Relaxed structures: Ag3AsO4

In Ag3AsO4, one O atom in 16 (2-fold site) was replaced by N, S or Se. All runs used one cell of 32 atoms, in which the atoms and the lattice relaxed.

Ag3AsO4 (P-1), relaxed in PBEsol:
{"group": "P-1", "cell": {"a": 4.967, "b": 5.576, "c": 9.583, "alpha": 86.69, "beta": 75.07, "gamma": 63.59}, "sites": [["Ag", "1a", 0, 0, 0], ["Ag", "1h", 0.5, 0.5, 0.5], ["Ag", "2i", 0.1989, 0.1244, 0.5905], ["Ag", "2i", 0.4134, 0.3762, 0.9091], ["As", "2i", 0.2735, 0.2498, 0.25], ["O", "2i", 0.0162, 0.2172, 0.399], ["O", "2i", 0.1334, 0.2822, 0.1005], ["O", "2i", 0.3153, 0.5304, 0.2808], ["O", "2i", 0.3736, 0.0304, 0.7805]]}

Ag3AsO4 (P-1), relaxed in HISS:
{"group": "P-1", "cell": {"a": 4.964, "b": 5.885, "c": 9.497, "alpha": 87.5, "beta": 74.87, "gamma": 65.08}, "sites": [["Ag", "1a", 0, 0, 0], ["Ag", "1h", 0.5, 0.5, 0.5], ["Ag", "2i", 0.1033, 0.1224, 0.6003], ["Ag", "2i", 0.3259, 0.3775, 0.8996], ["As", "2i", 0.234, 0.25, 0.25], ["O", "2i", 0.1016, 0.4925, 0.7224], ["O", "2i", 0.1829, 0.9927, 0.2224], ["O", "2i", 0.3647, 0.2249, 0.3986], ["O", "2i", 0.4878, 0.2751, 0.1013]]}

N substituting for O (2-fold site) in Ag3AsO4 (P-1), 1 in 16, spin-polarized, relaxed in PBEsol:
32
Lattice="-5.0137 2.4946 -0.0162 5.0196 7.4975 -0.0485 -0.7414 -2.4379 -9.0772" pbc="T T T"
Ag -0.701 7.539 -8.972
Ag 1.251 5.304 -8.272
Ag -3.855 2.774 -8.221
O 2.827 3.312 -8.204
O -2.107 0.906 -8.147
N -0.316 -1.156 -7.211
O -0.441 3.885 -7.187
As -1.737 -0.148 -6.83
As -1.823 4.852 -6.846
O -3.171 3.841 -6.489
O 1.848 6.419 -6.521
O -1.501 5.878 -5.519
Ag 0.18 7.858 -5.509
O -1.486 0.855 -5.443
Ag 0.15 2.783 -5.439
Ag -2.862 2.484 -4.558
Ag 2.079 5.061 -4.624
Ag -0.888 4.768 -3.756
Ag -0.889 -0.26 -3.673
O 0.805 1.676 -3.687
O 0.667 6.804 -3.691
O 2.422 3.738 -2.691
O -2.551 1.13 -2.565
As 1.092 2.687 -2.34
As 1.049 7.709 -2.288
O -0.304 3.644 -2.02
O -0.254 8.771 -1.877
O -3.562 4.209 -1.008
O 1.328 6.646 -0.979
Ag 3.001 4.674 -0.867
Ag -1.971 2.237 -0.819
Ag -0.046 4.984 -0.053

S substituting for O (2-fold site) in Ag3AsO4 (P-1), 1 in 16, relaxed in PBEsol:
32
Lattice="-5.0924 2.4771 -0.0169 5.1517 7.5537 -0.2299 -0.6897 -2.2852 -9.179" pbc="T T T"
Ag -3.719 3.096 -8.59
Ag 1.38 5.482 -8.484
O 3.042 3.541 -8.388
O -2.148 1.035 -8.241
O -0.387 4.006 -7.406
S -5.132 1.409 -7.255
As -1.751 5.007 -7.06
As -1.861 0.086 -6.849
O -3.131 4.042 -6.739
O 2.007 6.547 -6.723
O -1.418 5.939 -5.656
Ag 0.24 2.929 -5.636
O -1.586 1.077 -5.481
Ag 0.218 7.792 -5.496
Ag 2.263 5.145 -4.8
Ag -3.038 2.587 -4.677
Ag -0.929 4.77 -3.863
O 0.811 1.799 -3.847
O 0.796 6.689 -3.756
Ag -0.875 -0.125 -3.705
O 2.464 3.817 -2.838
O -2.604 1.101 -2.566
As 1.138 2.774 -2.47
As 1.159 7.712 -2.434
O -0.277 3.69 -2.093
O -0.187 8.762 -2.148
O -3.571 4.243 -1.172
Ag 3.147 4.838 -1.056
O 1.416 6.713 -1.072
Ag -1.995 2.215 -0.837
Ag 0.136 9.954 -0.253
Ag -0.068 5.036 -0.185

S substituting for O (2-fold site) in Ag3AsO4 (P-1), 1 in 16, relaxed in HISS:
32
Lattice="-5.4104 2.4449 -0.0163 5.5524 7.6173 -0.2796 -0.7299 -2.2511 -9.113" pbc="T T T"
Ag -3.858 3.021 -8.465
O 3.309 3.582 -8.355
Ag 1.517 5.434 -8.35
O -2.292 1.02 -8.171
O -0.5 4.047 -7.378
S -0.177 -0.99 -7.171
As -1.814 5.055 -7.042
As -1.991 0.117 -6.802
O -3.177 4.132 -6.724
O 2.317 6.661 -6.733
Ag 0.247 2.819 -5.712
O -1.465 5.96 -5.674
Ag 0.301 7.743 -5.558
O -1.719 1.09 -5.467
Ag 2.492 5.197 -4.811
Ag -3.189 2.622 -4.674
O 0.9 1.837 -3.813
Ag -0.901 4.94 -3.758
O 0.961 6.732 -3.766
Ag -0.912 0.042 -3.569
O 2.549 3.809 -2.853
O -2.89 1.039 -2.54
As 1.257 2.795 -2.477
As 1.307 7.732 -2.467
O -0.014 8.757 -2.207
O -0.109 3.712 -2.096
O -3.748 4.275 -1.201
Ag 3.372 4.969 -1.168
O 1.556 6.789 -1.112
Ag -2.14 2.336 -0.96
Ag 0.168 9.965 -0.317
Ag 0.035 5.018 -0.188

Se substituting for O (2-fold site) in Ag3AsO4 (P-1), 1 in 16, relaxed in PBEsol:
32
Lattice="-5.1511 2.4764 -0.0203 5.2207 7.5711 -0.3245 -0.6641 -2.2006 -9.1678" pbc="T T T"
Ag -3.698 3.271 -8.717
O 3.162 3.658 -8.452
Ag 1.434 5.558 -8.518
O -2.228 1.112 -8.207
O -0.396 4.055 -7.484
Se -5.054 1.538 -7.214
As -1.732 5.096 -7.139
As -1.902 0.182 -6.807
O -3.149 4.178 -6.847
O 2.067 6.622 -6.764
Ag 0.248 2.986 -5.705
O -1.384 5.981 -5.707
Ag 0.245 7.793 -5.506
O -1.658 1.193 -5.445
Ag 2.392 5.213 -4.858
Ag -3.151 2.644 -4.731
O 0.802 1.846 -3.905
Ag -0.95 4.79 -3.905
O 0.855 6.651 -3.797
Ag -0.874 -0.093 -3.707
O 2.485 3.846 -2.91
O -2.606 1.058 -2.526
As 1.156 2.814 -2.527
As 1.215 7.701 -2.495
O -0.134 8.762 -2.256
O -0.265 3.717 -2.133
O -3.596 4.274 -1.243
Ag 3.236 4.906 -1.168
O 1.447 6.719 -1.116
Ag -2.03 2.198 -0.813
Ag 0.204 9.928 -0.362
Ag -0.107 5.054 -0.265

Se substituting for O (2-fold site) in Ag3AsO4 (P-1), 1 in 16, relaxed in HISS:
32
Lattice="-5.4428 2.4406 -0.0108 5.631 7.6985 -0.3871 -0.6892 -2.1775 -9.0968" pbc="T T T"
Ag -0.469 7.797 -9.488
Ag -3.758 3.197 -8.577
O 3.437 3.712 -8.428
Ag 1.61 5.555 -8.391
O -2.357 1.087 -8.127
O -0.465 4.122 -7.449
Se -0.023 -0.865 -7.14
As -1.751 5.166 -7.112
As -2.013 0.203 -6.757
O -3.143 4.284 -6.808
O 2.42 6.778 -6.781
Ag 0.263 2.879 -5.778
O -1.38 6.048 -5.735
Ag 0.354 7.804 -5.59
O -1.768 1.192 -5.426
Ag 2.599 5.294 -4.887
Ag -3.258 2.693 -4.735
O 0.911 1.898 -3.87
Ag -0.864 5.018 -3.793
O 1.031 6.761 -3.813
Ag -0.897 0.095 -3.543
O 2.591 3.873 -2.957
O -2.889 0.99 -2.49
As 1.307 2.862 -2.548
As 1.374 7.782 -2.532
O 0.053 8.816 -2.302
O -0.053 3.773 -2.138
O -3.693 4.34 -1.279
Ag 3.441 5.068 -1.29
O 1.604 6.851 -1.163
Ag -2.199 2.327 -0.928
Ag 0.065 5.056 -0.263
